Relaxed structures: P-4m2 Ga2AsP(112) [zincblende (110)] on R-3c LaAlO3(10-14)

1 cell of Ga2AsP(112) on 1 of LaAlO3(10-14), with [1-10] along [1-210]; the film is strained by −3.3% and −3.6% in the plane and +2.2% along its normal. The learned potential PET-MAD placed the film on the substrate, for up to three pairs of terminations. DFT then relaxed up to 6 Å on each side of the interface, with the rest of the substrate held and the rest of the film rigid, and the same atoms of each slab alone.

The interface (14 Al, 12 As, 24 Ga, 14 La, 42 O and 12 P atoms), relaxed in r2SCAN+rVV10:
118
Lattice="5.3496 0 0 0 7.5583 0 0 0 56" pbc="T T F"
O 4.331 3.742 6.917
O 4.316 7.544 6.96
O 2.484 1.871 7.824
La 5.292 1.87 7.918
O 2.603 5.635 7.884
La 5.268 5.641 7.882
Al 2.841 3.738 8.007
Al 2.821 7.549 8.029
O 1.249 7.492 9.106
O 1.307 3.794 9.182
O 3.935 3.668 9.433
O 3.873 0.053 9.5
O 0.126 1.863 10.642
Al 5.344 3.751 10.623
La 2.647 5.626 10.621
O 5.26 5.645 10.603
Al 0.007 7.535 10.622
La 2.646 1.879 10.667
O 1.434 7.44 11.864
O 4.011 3.67 11.977
O 1.331 3.849 11.967
O 4.123 0.06 12.085
La 0 1.868 13.298
O 2.524 1.868 13.298
Al 2.675 3.758 13.298
La 0 5.647 13.298
O 2.825 5.647 13.298
Al 2.675 7.537 13.298
O 4.087 3.655 14.558
O 1.262 7.434 14.558
O 3.937 0.089 14.708
O 1.413 3.868 14.708
O 0.15 1.875 15.968
La 2.675 1.875 15.968
Al 0 3.765 15.968
La 2.675 5.654 15.968
O 5.199 5.654 15.968
Al 0 7.544 15.968
O 3.937 3.662 17.227
O 1.413 7.441 17.227
O 4.087 0.096 17.378
O 1.262 3.875 17.378
La 0 1.882 18.637
O 2.524 1.882 18.637
Al 2.675 3.772 18.637
La 0 5.662 18.637
O 2.825 5.662 18.637
Al 2.675 7.551 18.637
O 4.118 3.676 19.86
O 4.004 0.092 19.974
O 1.337 7.462 19.991
O 1.444 3.866 20.1
O 0.146 1.889 21.313
La 2.666 1.875 21.265
Al 5.342 3.776 21.326
La 2.665 5.686 21.302
O 5.241 5.663 21.294
Al 5.332 7.557 21.328
O 3.953 0.085 22.546
O 3.875 3.695 22.458
O 1.196 7.465 22.834
O 1.121 3.864 22.917
O 2.506 1.888 23.814
Al 2.718 3.764 23.832
O 2.746 5.668 23.804
Al 2.733 0.014 23.856
La 5.264 1.887 24.092
La 5.195 5.675 24.096
O 4 3.721 25.143
O 4.01 0.058 25.179
As 1.576 5.706 26.642
P 1.587 1.86 26.692
Ga 2.972 3.739 26.827
Ga 3.052 0.046 26.879
Ga 0.43 1.863 28.714
As 4.381 3.791 28.768
Ga 0.452 5.706 28.777
P 4.402 7.558 28.782
Ga 3.075 7.542 30.726
As 1.682 1.903 30.776
Ga 3.093 3.813 30.813
P 1.709 5.672 30.769
Ga 0.403 5.659 32.724
As 4.35 0.007 32.772
Ga 0.406 1.913 32.822
P 4.387 3.785 32.773
Ga 3.078 3.779 34.727
Ga 3.08 0.033 34.826
P 1.712 1.905 34.777
As 1.675 5.685 34.776
Ga 0.403 1.899 36.731
P 4.387 0.026 36.78
As 4.35 3.805 36.779
Ga 0.406 5.711 36.829
Ga 3.078 0.019 38.734
As 1.675 1.925 38.783
Ga 3.08 3.831 38.833
P 1.712 5.704 38.784
Ga 0.403 5.697 40.738
As 4.35 0.045 40.786
Ga 0.406 1.951 40.836
P 4.387 3.824 40.788
Ga 3.078 3.818 42.741
Ga 3.08 0.071 42.84
P 1.712 1.944 42.791
As 1.675 5.724 42.79
Ga 0.399 1.923 44.731
P 4.356 0.065 44.819
As 4.327 3.83 44.806
Ga 0.37 5.751 44.8
P 1.695 5.744 46.742
As 1.687 1.942 46.774
Ga 3.107 0.026 46.862
Ga 3.065 3.882 46.906
Ga 5.3 1.972 48.404
Ga 0.045 5.72 48.366
P 4.188 3.881 48.99
As 4.144 0.03 49.11

The strained slab of P-4m2 Ga2AsP(112) [zincblende (110)] alone (12 As, 24 Ga and 12 P atoms), relaxed in r2SCAN+rVV10:
48
Lattice="5.3496 0 0 0 7.5583 0 0 0 35.84" pbc="T T F"
As 1.482 5.71 6.576
P 1.537 1.85 6.696
Ga 2.746 0.011 7.334
Ga 2.636 3.766 7.291
Ga 0.414 1.855 8.78
Ga 0.467 5.708 8.837
As 4.378 3.797 8.92
P 4.395 7.547 8.953
As 1.668 1.905 10.884
P 1.701 5.668 10.88
Ga 3.067 7.54 10.899
Ga 3.095 3.812 10.975
As 4.367 0.007 12.914
P 4.404 3.786 12.915
Ga 0.42 5.659 12.865
Ga 0.422 1.913 12.964
P 1.729 1.906 14.919
Ga 3.095 3.779 14.869
As 1.692 5.686 14.918
Ga 3.097 0.033 14.968
P 4.404 0.026 16.922
Ga 0.42 1.899 16.872
As 4.367 3.806 16.921
Ga 0.422 5.712 16.971
Ga 3.095 0.02 18.876
As 1.692 1.926 18.925
P 1.729 5.705 18.925
Ga 3.097 3.832 18.974
As 4.367 0.046 20.928
P 4.404 3.825 20.929
Ga 0.42 5.698 20.879
Ga 0.422 1.952 20.978
P 1.729 1.945 22.933
Ga 3.095 3.818 22.883
As 1.692 5.724 22.932
Ga 3.097 0.072 22.982
Ga 0.415 1.924 24.873
As 4.343 3.83 24.948
Ga 0.387 5.752 24.942
P 4.373 0.066 24.961
As 1.704 1.943 26.916
P 1.712 5.744 26.883
Ga 3.123 0.027 27.004
Ga 3.081 3.882 27.047
Ga 5.317 1.973 28.545
Ga 0.062 5.721 28.508
P 4.204 3.881 29.131
As 4.161 0.031 29.252

The interface (14 Al, 12 As, 24 Ga, 14 La, 42 O and 12 P atoms), relaxed in r2SCAN+rVV10:
118
Lattice="5.3496 0 0 0 7.5583 0 0 0 56" pbc="T T F"
O 1.676 3.75 6.787
O 3.669 7.53 6.789
La 2.666 1.843 7.737
La 2.683 5.625 7.736
O 0.037 1.844 7.76
O 5.315 5.625 7.758
Al 0.211 3.741 7.878
Al 5.137 7.52 7.879
O 3.907 3.704 8.887
O 1.441 7.483 8.892
O 4.159 0.001 9.388
O 1.188 3.781 9.386
La 0.007 1.851 10.491
O 2.598 1.855 10.464
Al 2.676 3.744 10.47
O 2.753 5.633 10.465
La 5.341 5.63 10.491
Al 2.672 7.523 10.471
O 4.128 3.674 11.684
O 1.222 7.453 11.685
O 3.88 0.045 11.952
O 1.469 3.824 11.952
O 0.15 1.861 13.146
La 2.675 1.861 13.146
Al 0 3.75 13.146
La 2.675 5.64 13.146
O 5.199 5.64 13.146
Al 0 7.53 13.146
O 3.937 3.647 14.405
O 1.413 7.427 14.405
O 4.087 0.081 14.556
O 1.262 3.861 14.556
La 0 1.868 15.815
O 2.524 1.868 15.815
Al 2.675 3.758 15.815
La 0 5.647 15.815
O 2.825 5.647 15.815
Al 2.675 7.537 15.815
O 4.087 3.655 17.075
O 1.262 7.434 17.075
O 3.937 0.089 17.225
O 1.413 3.868 17.225
O 0.15 1.875 18.485
La 2.675 1.875 18.485
Al 0 3.765 18.485
La 2.675 5.654 18.485
O 5.199 5.654 18.485
Al 0 7.544 18.485
O 1.497 7.469 19.648
O 3.903 3.692 19.72
O 4.141 0.062 19.963
O 1.222 3.842 19.975
La 5.34 1.894 21.147
La 5.324 5.662 21.134
O 2.59 1.893 21.179
Al 2.682 3.769 21.19
O 2.751 5.653 21.185
Al 2.667 7.554 21.165
O 1.128 7.512 22.149
O 4.123 3.737 22.361
O 3.856 0.042 22.741
O 1.491 3.809 22.835
Al 0.195 7.556 23.66
O 0.021 1.863 23.78
Al 5.233 3.773 23.768
O 5.286 5.697 23.778
La 2.692 1.898 23.996
La 2.723 5.673 23.957
O 1.712 7.549 24.659
O 3.995 3.753 25.135
As 1.027 5.536 26.748
P 0.984 2.008 26.796
Ga 4.787 3.749 26.922
Ga 5.319 0.021 27.271
Ga 2.126 1.952 28.843
P 3.517 3.785 28.895
Ga 2.097 5.603 28.924
As 3.531 7.548 28.877
As 0.87 1.868 30.906
Ga 4.83 3.795 30.855
P 0.837 5.674 30.907
Ga 4.79 7.527 30.955
As 3.541 3.772 32.909
Ga 2.138 5.678 32.86
P 3.503 7.551 32.91
Ga 2.136 1.866 32.959
Ga 4.813 0 34.864
P 0.829 1.873 34.913
As 0.866 5.652 34.913
Ga 4.81 3.746 34.962
Ga 2.138 1.88 36.867
P 3.503 3.753 36.917
As 3.541 7.532 36.916
Ga 2.136 5.626 36.966
As 0.866 1.853 38.92
Ga 4.813 3.76 38.871
P 0.829 5.633 38.921
Ga 4.81 7.506 38.969
As 3.541 3.733 40.923
Ga 2.138 5.639 40.874
P 3.503 7.513 40.924
Ga 2.136 1.827 40.973
P 0.829 1.835 42.928
As 0.866 5.613 42.927
Ga 4.813 7.519 42.878
Ga 4.81 3.707 42.977
Ga 2.142 1.855 44.868
Ga 2.171 5.585 44.937
As 3.564 7.507 44.943
P 3.535 3.714 44.956
As 0.854 1.836 46.911
P 0.846 5.593 46.878
Ga 4.784 3.752 46.999
Ga 4.826 7.455 47.042
Ga 2.591 1.806 48.54
Ga 2.496 5.617 48.502
P 3.703 7.456 49.126
As 3.746 3.749 49.247

The interface (14 Al, 12 As, 24 Ga, 14 La, 42 O and 12 P atoms), relaxed in r2SCAN+rVV10:
118
Lattice="5.3496 0 0 0 7.5583 0 0 0 56" pbc="T T F"
O 3.652 3.746 6.778
O 1.693 7.523 6.776
O 0.055 1.879 7.739
La 2.665 1.887 7.743
La 2.684 5.663 7.742
O 5.296 5.656 7.741
Al 5.129 3.759 7.863
Al 0.22 7.539 7.862
O 3.93 0.034 8.92
O 1.417 3.813 8.925
O 4.14 3.696 9.352
O 1.208 7.476 9.351
La 0.002 1.863 10.491
O 2.571 1.865 10.469
Al 2.689 3.753 10.475
O 2.78 5.645 10.467
La 5.347 5.641 10.492
Al 2.66 7.532 10.474
O 4.055 0.058 11.764
O 1.296 3.838 11.767
O 3.959 3.661 11.874
O 1.392 7.439 11.876
O 0.15 1.861 13.149
La 2.675 1.861 13.149
Al 0 3.75 13.149
La 2.675 5.64 13.149
O 5.199 5.64 13.149
Al 0 7.53 13.149
O 3.937 3.647 14.409
O 1.413 7.427 14.409
O 4.087 0.081 14.559
O 1.262 3.861 14.559
La 0 1.868 15.819
O 2.524 1.868 15.819
Al 2.675 3.758 15.819
La 0 5.647 15.819
O 2.825 5.647 15.819
Al 2.675 7.537 15.819
O 4.087 3.655 17.079
O 1.262 7.434 17.079
O 3.937 0.089 17.229
O 1.413 3.868 17.229
O 0.15 1.875 18.489
La 2.675 1.875 18.489
Al 0 3.765 18.489
La 2.675 5.654 18.489
O 5.199 5.654 18.489
Al 0 7.544 18.489
O 1.419 3.855 19.733
O 3.984 0.075 19.805
O 4.071 3.678 19.892
O 1.3 7.459 19.895
La 5.332 5.65 21.142
O 2.572 1.858 21.187
La 5.345 1.869 21.152
Al 2.653 3.763 21.169
O 2.771 5.659 21.182
Al 2.702 7.539 21.191
O 1.149 3.815 22.197
O 4.099 0.026 22.404
O 3.878 3.707 22.713
O 1.46 7.487 22.803
Al 0.203 3.757 23.687
O 0.029 1.89 23.791
O 5.276 5.607 23.807
Al 5.225 7.531 23.786
La 2.707 1.858 23.967
La 2.705 5.645 23.98
O 1.733 3.769 24.683
O 3.985 7.549 25.15
As 1.012 1.782 26.763
P 0.97 5.816 26.792
Ga 4.773 7.553 26.937
Ga 5.305 3.829 27.277
Ga 2.111 5.762 28.845
P 3.501 0.037 28.907
Ga 2.082 1.858 28.937
As 3.518 3.802 28.885
Ga 4.818 0.048 30.864
P 0.824 1.929 30.919
As 0.859 5.68 30.913
Ga 4.777 3.782 30.964
As 3.53 0.027 32.919
Ga 2.127 1.934 32.87
P 3.492 3.807 32.919
Ga 2.125 5.68 32.968
As 0.855 1.907 34.922
Ga 4.802 3.814 34.873
P 0.818 5.687 34.923
Ga 4.799 0.001 34.972
P 3.492 0.009 36.926
As 3.53 3.787 36.925
Ga 2.127 5.694 36.877
Ga 2.125 1.881 36.975
Ga 4.802 0.015 38.88
P 0.818 1.889 38.93
As 0.855 5.667 38.929
Ga 4.799 3.761 38.979
Ga 2.127 1.895 40.884
P 3.492 3.768 40.933
As 3.53 7.547 40.932
Ga 2.125 5.641 40.982
As 0.855 1.869 42.936
Ga 4.802 3.775 42.887
P 0.818 5.648 42.937
Ga 4.799 7.521 42.986
Ga 2.16 1.841 44.946
Ga 2.131 5.669 44.877
As 3.553 3.763 44.952
P 3.524 7.528 44.965
P 0.835 1.849 46.888
As 0.843 5.65 46.92
Ga 4.773 0.008 47.008
Ga 4.815 3.711 47.052
Ga 2.485 1.872 48.512
Ga 2.579 5.62 48.55
P 3.692 3.712 49.136
As 3.735 0.004 49.256
